Relaxed structures from a DFT study of interstitial H in amorphous In-Ga-Zn oxide (In:Ga:Zn = 1:2:1)

They can include metastable forms and reference structures, such as a clean host or a free molecule. Learned potentials proposed many of the starting structures, and made any amorphous part.

A periodic cell (Ga36HIn18O99Zn18, charge -1), relaxed in r2SCAN:
172
Lattice="13.0268 0 0 0 13.0268 0 0 0 13.0268" pbc="T T T"
O 12.759 3.771 0.113
Ga 3.357 8.239 0.055
O 8.496 12.951 0.108
O 3.396 12.607 0.314
Ga 10.415 8.061 0.378
Ga 12.768 0.499 0.508
Ga 1.385 2.978 0.485
O 8.096 5.424 0.538
O 6.951 2.541 0.599
O 4.818 9.159 0.574
Ga 8.58 1.597 0.698
O 12.382 8.468 0.745
Ga 11.947 10.34 0.677
O 10.167 9.889 0.847
O 0.269 11.681 0.892
Ga 11.197 3.178 0.954
Zn 8.772 11.262 1.032
Ga 1.401 6.03 1.154
O 1.257 1.347 1.251
O 4.185 2.398 1.498
O 2.205 4.361 1.473
O 2.891 7.102 1.513
O 7.319 9.94 1.627
O 11.577 1.517 1.668
Ga 9.111 5.593 2.027
O 9.684 7.363 2.019
In 3.582 0.265 2.237
O 10.57 4.459 2.16
Zn 5.641 9.007 2.332
Ga 3.738 3.976 2.444
O 5.489 4.56 2.433
O 0.174 6.209 2.452
O 8.51 1.75 2.555
In 6.374 2.317 2.628
O 6.912 7.514 2.619
Ga 8.388 8.656 2.585
O 9.657 11.975 2.718
O 5.645 0.284 2.842
H 0.915 0.664 2.83
Zn 12.636 8.141 2.754
O 12.038 10.176 2.76
O 2.956 11.376 2.835
In 0.915 11.038 3.005
Ga 2.723 7.815 3.21
Ga 6.439 5.895 3.283
O 1.316 8.947 3.297
O 0.401 0.174 3.518
Zn 11.98 1.581 3.56
O 8.152 5.171 3.631
O 4.254 8.688 3.559
Ga 9.188 0.436 3.655
In 11.812 5.223 3.663
Ga 10.494 10.63 3.664
O 9.209 9.387 4.028
O 3.084 0.987 4.172
O 12.514 3.345 4.243
O 3.183 3.914 4.228
Ga 6.077 12.488 4.423
O 12.047 7.126 4.579
In 3.46 10.289 4.604
O 10.669 0.773 4.71
O 6.059 2.685 4.654
O 2.373 6.731 4.673
O 7.781 0.126 4.805
O 5.552 6.277 4.803
O 5.52 10.807 4.807
Zn 1.351 3.714 4.911
Zn 4.214 2.234 5.095
O 1.58 11.113 5.141
Zn 3.811 5.496 5.171
In 1.554 0.206 5.411
Ga 8.617 4.588 5.388
O 11.178 11.007 5.378
O 10.45 5.009 5.496
Ga 0.711 6.984 5.478
O 8.602 2.804 5.709
Ga 7.129 1.624 5.816
O 5.539 0.386 5.986
O 1.116 2.187 6.066
Zn 11.799 3.454 6.13
O 0.564 5.192 6.065
Zn 10.821 6.915 6.106
Ga 11.204 12.975 6.309
O 3.705 9.134 6.434
Ga 6.131 6.439 6.53
O 0.493 8.439 6.523
In 5.993 9.869 6.634
In 0.185 10.493 6.644
In 9.824 10.154 6.734
O 12.962 12.612 6.729
O 7.6 5.368 6.779
O 9.495 8.126 6.827
O 7.806 10.839 6.933
O 4.034 2.364 7.092
O 4.423 5.743 7.059
O 11.209 1.733 7.177
Zn 3.266 7.338 7.287
O 2.685 0.158 7.388
Ga 4.513 0.525 7.482
Zn 9.333 2.265 7.45
O 6.295 7.998 7.451
O 10.025 12.193 7.534
O 7.707 1.121 7.602
Ga 2.171 2.124 7.559
Ga 8.22 12.383 7.904
O 12.288 3.894 8.043
Ga 0.808 5.003 8.024
O 1.612 6.673 8.115
O 11.4 6.739 8.129
O 11.739 9.805 8.071
O 2.246 3.839 8.236
Ga 3.32 9.86 8.161
O 4.902 10.807 8.177
Zn 4.281 4.172 8.283
O 1.67 10.575 8.275
Zn 12.973 8.058 8.409
Ga 9.848 7.748 8.599
Ga 12.309 2.084 8.674
O 9.263 3.671 8.728
Zn 10.776 4.996 8.833
O 6.004 3.506 8.935
O 1.037 1.609 9.012
In 7.511 4.938 9.009
O 5.135 0.288 9.139
O 3.659 8.258 9.083
In 1.538 12.492 9.137
Zn 5.633 8.025 9.389
O 8.951 6.444 9.495
O 9.667 9.289 9.625
O 7.76 11.967 9.611
Zn 5.911 11.366 9.702
In 6.396 1.716 9.854
O 12.688 12.311 9.911
O 3.562 5.04 10.037
In 11.379 10.661 9.963
O 0.733 5.051 10.093
O 6.177 6.281 10.053
O 11.396 1.835 10.238
In 2.224 6.823 10.193
Zn 2.115 3.684 10.302
O 0.471 7.999 10.31
O 6.555 9.248 10.567
In 9.616 2.861 10.746
O 8.171 1.348 10.807
O 10.763 4.661 10.761
Ga 8.382 9.246 10.935
O 2.59 12.225 10.894
O 10.352 12.224 11.004
Ga 4.847 5.698 11.137
Ga 11.855 0.294 11.23
O 7.94 4.276 11.156
Ga 8.543 12.51 11.269
O 4.93 1.57 11.517
O 5.512 11.754 11.543
In 9.192 5.993 11.607
In 12.468 5.38 11.696
O 3.757 7.1 11.709
Ga 4.122 12.919 11.669
O 12.22 10.026 11.796
O 8.197 10.739 12.015
O 2.518 2.985 12.057
Ga 0.362 8.546 12.085
O 8.897 7.987 12.174
O 5.244 4.419 12.435
O 1.004 6.585 12.487
O 1.972 9.381 12.635
In 6.253 10.16 12.59
Ga 4.287 2.805 12.664
O 10.955 6.432 12.686
Zn 2.032 11.354 12.662
Ga 7.06 4.149 12.786
O 9.786 2.741 12.9

A periodic cell (Ga36HIn18O99Zn18, charge -1), relaxed in HSE06:
172
Lattice="13.0268 0 0 0 13.0268 0 0 0 13.0268" pbc="T T T"
Ga 3.35 8.228 0.048
O 12.758 3.77 0.112
O 8.502 12.951 0.093
O 3.39 12.596 0.342
Ga 10.415 8.067 0.363
Ga 12.759 0.501 0.517
Ga 1.384 2.981 0.486
O 8.112 5.411 0.532
O 4.822 9.135 0.539
O 6.957 2.547 0.599
Ga 8.579 1.592 0.687
Ga 11.952 10.332 0.69
O 12.38 8.466 0.758
O 10.173 9.89 0.827
O 0.258 11.681 0.9
Ga 11.196 3.178 0.953
Zn 8.768 11.254 1.023
O 1.244 1.355 1.246
Ga 1.4 6.027 1.165
O 4.191 2.396 1.501
O 2.21 4.36 1.471
O 2.878 7.112 1.52
O 7.309 9.923 1.592
O 11.577 1.526 1.674
Ga 9.111 5.593 2.024
O 9.675 7.358 1.988
O 10.581 4.473 2.152
In 3.587 0.24 2.256
Zn 5.626 8.976 2.298
Ga 3.741 3.97 2.443
O 5.482 4.563 2.424
O 8.496 1.724 2.54
O 0.179 6.199 2.464
Ga 8.374 8.643 2.548
In 6.369 2.287 2.611
O 6.902 7.498 2.591
O 9.635 11.953 2.724
O 5.637 0.266 2.842
H 0.917 0.66 2.827
Zn 12.636 8.139 2.759
O 12.03 10.187 2.771
O 2.935 11.376 2.861
In 0.902 11.037 3.026
Ga 2.711 7.83 3.212
Ga 6.437 5.888 3.272
O 1.305 8.954 3.301
O 0.412 0.177 3.521
O 4.239 8.71 3.545
Ga 9.18 0.419 3.644
Zn 11.984 1.58 3.568
O 8.154 5.184 3.628
In 11.813 5.223 3.661
Ga 10.471 10.608 3.671
O 9.195 9.356 3.986
O 3.091 0.972 4.174
O 12.508 3.357 4.249
O 3.184 3.919 4.222
Ga 6.065 12.495 4.435
O 6.059 2.666 4.621
O 12.057 7.109 4.587
In 3.462 10.29 4.617
O 10.657 0.765 4.696
O 2.372 6.752 4.68
O 7.77 0.128 4.791
O 5.563 6.277 4.795
O 5.505 10.825 4.845
Zn 1.35 3.714 4.914
Zn 4.213 2.235 5.091
Zn 3.814 5.511 5.153
O 1.586 11.11 5.155
In 1.563 0.199 5.412
Ga 8.613 4.605 5.387
O 11.139 10.997 5.383
O 10.442 5.023 5.491
Ga 0.714 6.985 5.493
O 8.589 2.827 5.705
Ga 7.136 1.629 5.796
O 5.535 0.408 5.985
O 1.14 2.176 6.052
Zn 11.788 3.477 6.132
O 0.581 5.193 6.076
Zn 10.819 6.929 6.107
Ga 11.196 12.972 6.292
O 3.695 9.143 6.439
Ga 6.131 6.443 6.521
O 0.47 8.442 6.532
In 6.014 9.887 6.646
In 0.206 10.497 6.669
O 12.953 12.602 6.692
O 7.596 5.376 6.781
O 9.514 8.153 6.845
In 9.849 10.173 6.792
O 7.825 10.843 6.945
O 4.428 5.745 7.045
O 4.025 2.379 7.089
O 11.207 1.743 7.158
Zn 3.279 7.342 7.293
O 2.695 0.169 7.403
Zn 9.326 2.275 7.443
O 6.284 8.008 7.427
Ga 4.517 0.556 7.482
O 10.029 12.214 7.536
O 7.718 1.119 7.57
Ga 2.162 2.116 7.561
Ga 8.224 12.397 7.902
O 12.292 3.898 8.046
Ga 0.82 4.995 8.031
O 1.616 6.668 8.113
O 11.392 6.743 8.141
O 11.755 9.832 8.093
Ga 3.334 9.864 8.16
O 4.92 10.791 8.188
O 2.239 3.816 8.264
Zn 4.285 4.175 8.274
O 1.695 10.601 8.278
Zn 12.967 8.049 8.421
Ga 9.844 7.743 8.608
Ga 12.294 2.083 8.659
O 9.261 3.671 8.736
Zn 10.781 4.993 8.849
O 1.008 1.582 8.984
O 6.008 3.504 8.957
In 7.515 4.93 9.016
O 5.159 0.308 9.125
O 3.663 8.262 9.082
In 1.548 12.497 9.16
Zn 5.647 8.026 9.379
O 8.953 6.434 9.498
O 9.683 9.282 9.636
O 7.763 11.986 9.608
Zn 5.912 11.399 9.704
In 6.382 1.728 9.89
O 12.711 12.29 9.943
O 3.566 5.053 10.023
O 6.171 6.271 10.038
In 11.399 10.653 9.991
O 0.735 5.066 10.102
O 11.381 1.824 10.219
In 2.231 6.833 10.179
Zn 2.125 3.713 10.322
O 0.498 8.004 10.318
O 6.571 9.232 10.572
In 9.617 2.861 10.747
O 8.168 1.357 10.802
O 10.768 4.649 10.775
Ga 8.393 9.245 10.938
O 2.584 12.248 10.917
O 10.359 12.219 10.992
Ga 4.847 5.699 11.128
Ga 11.853 0.297 11.222
O 7.951 4.283 11.16
Ga 8.554 12.51 11.26
O 4.925 1.555 11.538
O 5.484 11.729 11.548
In 9.201 5.993 11.604
In 12.472 5.374 11.7
O 3.739 7.081 11.709
Ga 4.118 12.908 11.706
O 12.219 10.001 11.808
O 8.188 10.742 12.002
O 2.526 2.991 12.066
Ga 0.365 8.53 12.097
O 8.895 7.98 12.167
O 5.252 4.411 12.415
O 0.987 6.58 12.506
O 10.969 6.466 12.632
O 1.971 9.373 12.639
In 6.255 10.141 12.569
Ga 4.29 2.806 12.672
Zn 2.017 11.351 12.671
Ga 7.064 4.152 12.783
O 9.791 2.73 12.899

A periodic cell (Ga36In18O99Zn18), relaxed in r2SCAN:
171
Lattice="13.0268 0 0 0 13.0268 0 0 0 13.0268" pbc="T T T"
O 8.554 12.917 0.041
O 12.8 3.73 0.065
Ga 3.397 8.24 0.079
Ga 1.438 2.993 0.433
Ga 10.422 8.072 0.364
O 3.408 12.526 0.359
O 6.961 2.522 0.52
O 8.138 5.393 0.499
Ga 8.579 1.571 0.621
O 4.856 9.14 0.598
O 12.388 8.483 0.798
O 10.195 9.91 0.768
Ga 11.973 10.371 0.776
Ga 11.251 3.135 0.921
Zn 8.759 11.238 1.008
O 0.287 11.729 0.976
Ga 1.442 6.051 1.156
O 1.557 1.446 1.344
O 2.257 4.393 1.401
O 4.245 2.426 1.477
O 2.913 7.125 1.541
O 7.35 9.931 1.628
Ga 0.111 0.42 1.684
O 11.69 1.571 1.789
Ga 9.117 5.574 2.004
O 9.716 7.343 1.993
O 10.595 4.454 2.084
In 3.49 0.309 2.244
Ga 3.763 4.005 2.407
O 5.513 4.584 2.383
O 0.202 6.21 2.435
Zn 5.678 9.035 2.353
O 8.486 1.741 2.473
In 6.346 2.297 2.557
O 6.925 7.509 2.584
Ga 8.403 8.632 2.568
O 9.643 11.977 2.676
O 5.589 0.282 2.809
Zn 12.606 8.13 2.77
O 11.994 10.183 2.83
O 2.904 11.402 2.907
Ga 2.75 7.841 3.236
In 0.893 10.963 3.197
Ga 6.446 5.901 3.256
O 1.281 8.892 3.387
O 0.21 0.044 3.528
Ga 9.143 0.443 3.586
O 8.163 5.181 3.599
In 11.795 5.266 3.591
O 4.266 8.739 3.556
Ga 10.422 10.662 3.696
Zn 11.977 1.682 3.755
O 9.217 9.344 4.022
O 3.074 1.008 4.193
O 12.554 3.443 4.23
O 3.2 3.948 4.19
Ga 6.051 12.519 4.387
O 6.052 2.688 4.591
O 12.048 7.146 4.555
In 3.515 10.332 4.642
O 10.559 0.84 4.683
O 2.412 6.755 4.7
O 7.759 0.144 4.759
O 5.579 6.297 4.785
O 5.585 10.813 4.806
Zn 1.382 3.772 4.904
Zn 4.214 2.267 5.066
Zn 3.848 5.503 5.156
In 1.5 0.245 5.33
O 1.629 11.118 5.256
Ga 8.604 4.618 5.359
O 10.437 5.058 5.44
Ga 0.727 7.048 5.438
O 10.953 11.167 5.434
O 8.585 2.838 5.657
Ga 7.122 1.651 5.765
O 5.542 0.394 5.971
O 1.113 2.231 6.043
Zn 11.8 3.645 6.093
O 0.583 5.254 6.061
Zn 10.82 6.941 6.073
Ga 11.183 13.021 6.207
O 3.726 9.128 6.424
Ga 6.155 6.466 6.512
O 0.458 8.482 6.512
In 6.094 9.899 6.614
O 12.922 12.641 6.645
O 7.608 5.38 6.77
O 9.456 8.092 6.829
In 9.871 10.103 6.825
In 0.26 10.548 6.795
O 7.936 10.897 6.936
O 11.271 1.855 6.999
O 4.453 5.762 7.048
O 4.039 2.396 7.058
Zn 3.296 7.351 7.262
O 2.654 0.193 7.382
Ga 4.49 0.547 7.444
Zn 9.37 2.316 7.366
O 6.346 8.031 7.428
O 7.718 1.169 7.548
Ga 2.183 2.134 7.525
O 10.099 12.502 7.766
Ga 8.18 12.453 7.905
O 12.299 4.017 8.023
Ga 0.854 5.06 8.003
O 11.683 9.776 8.038
O 1.634 6.735 8.118
O 11.402 6.732 8.106
Ga 3.371 9.871 8.131
O 4.939 10.84 8.092
O 2.246 3.848 8.227
Zn 4.294 4.182 8.26
O 1.738 10.598 8.35
Zn 12.98 7.985 8.371
Ga 12.369 2.226 8.496
Ga 9.832 7.682 8.587
O 9.26 3.669 8.698
Zn 10.746 5.004 8.859
O 1.003 1.632 8.977
O 5.984 3.488 8.963
In 7.505 4.899 8.994
O 5.08 0.318 9.115
O 3.692 8.28 9.075
In 1.524 12.548 9.166
Zn 5.657 8.015 9.358
Ga 10.992 12.959 9.42
O 8.992 6.362 9.495
O 12.572 12.065 9.462
O 7.65 11.999 9.574
O 9.719 9.174 9.681
Zn 5.814 11.415 9.671
O 11.191 1.694 9.812
In 6.381 1.691 9.868
O 3.575 5.11 9.986
O 6.21 6.278 10.032
O 0.772 5.118 10.081
In 11.554 10.308 10.107
In 2.236 6.905 10.192
Zn 2.162 3.75 10.287
O 0.421 8.087 10.323
O 6.567 9.214 10.547
In 9.62 2.829 10.719
O 10.221 11.961 10.704
O 8.201 1.295 10.751
O 10.815 4.571 10.778
Ga 8.377 9.194 10.946
O 2.478 12.309 10.958
O 7.969 4.245 11.134
Ga 4.86 5.723 11.108
Ga 8.498 12.434 11.232
O 4.949 1.522 11.542
O 5.412 11.698 11.506
In 9.219 5.966 11.606
In 12.506 5.374 11.68
O 3.769 7.117 11.711
Ga 4.068 12.908 11.714
O 12.425 10.122 11.926
O 2.563 2.987 12.005
O 8.156 10.702 12.003
O 8.867 7.953 12.206
Ga 0.416 8.519 12.171
O 5.258 4.427 12.388
O 1.024 6.613 12.488
In 6.22 10.133 12.547
Ga 4.324 2.808 12.642
O 11.014 6.517 12.56
Ga 7.064 4.149 12.75
O 2.011 9.377 12.68
Zn 1.977 11.356 12.706
O 9.868 2.648 12.862
